Relaxed structures: P63/mmc Pm(0001) on Fm-3m YH2(111)

1 cell of Pm(0001) on 1 of YH2(111), with [2-1-10] along [10-1]; the film is strained by +0.3% and +0.3% in the plane and −0.2% along its normal. The learned potential PET-MAD placed the film on the substrate, for up to three pairs of terminations. DFT then relaxed up to 6 Å on each side of the interface, with the rest of the substrate held and the rest of the film rigid, and the same atoms of each slab alone.

The interface (H8Pm4Y4), relaxed in r2SCAN+rVV10:
16
Lattice="3.671 0 0 -1.8355 3.1792 0 0 0 35.84" pbc="T T F"
H -0.007 2.123 7.061
Y 1.827 3.175 7.99
H 1.821 1.056 8.671
H 1.827 3.178 10.184
Y 1.827 1.057 10.957
H -0.008 2.118 11.701
H 1.834 1.051 13.203
Y -0.003 2.111 13.934
H 1.833 3.169 14.716
H 0.009 2.101 16.177
Y 1.847 3.159 16.963
H 1.846 1.038 17.658
Pm 1.836 1.042 20.008
Pm -0.005 2.126 23.041
Pm 1.831 3.143 25.99
Pm -0.009 2.087 28.833

The strained slab of P63/mmc Pm(0001) alone (Pm4), relaxed in r2SCAN+rVV10:
4
Lattice="3.671 0 0 -1.8355 3.1792 0 0 0 22.4" pbc="T T F"
Pm 1.667 2.366 6.86
Pm 1.629 0.269 9.671
Pm 1.641 2.391 12.744
Pm -0.199 1.335 15.587
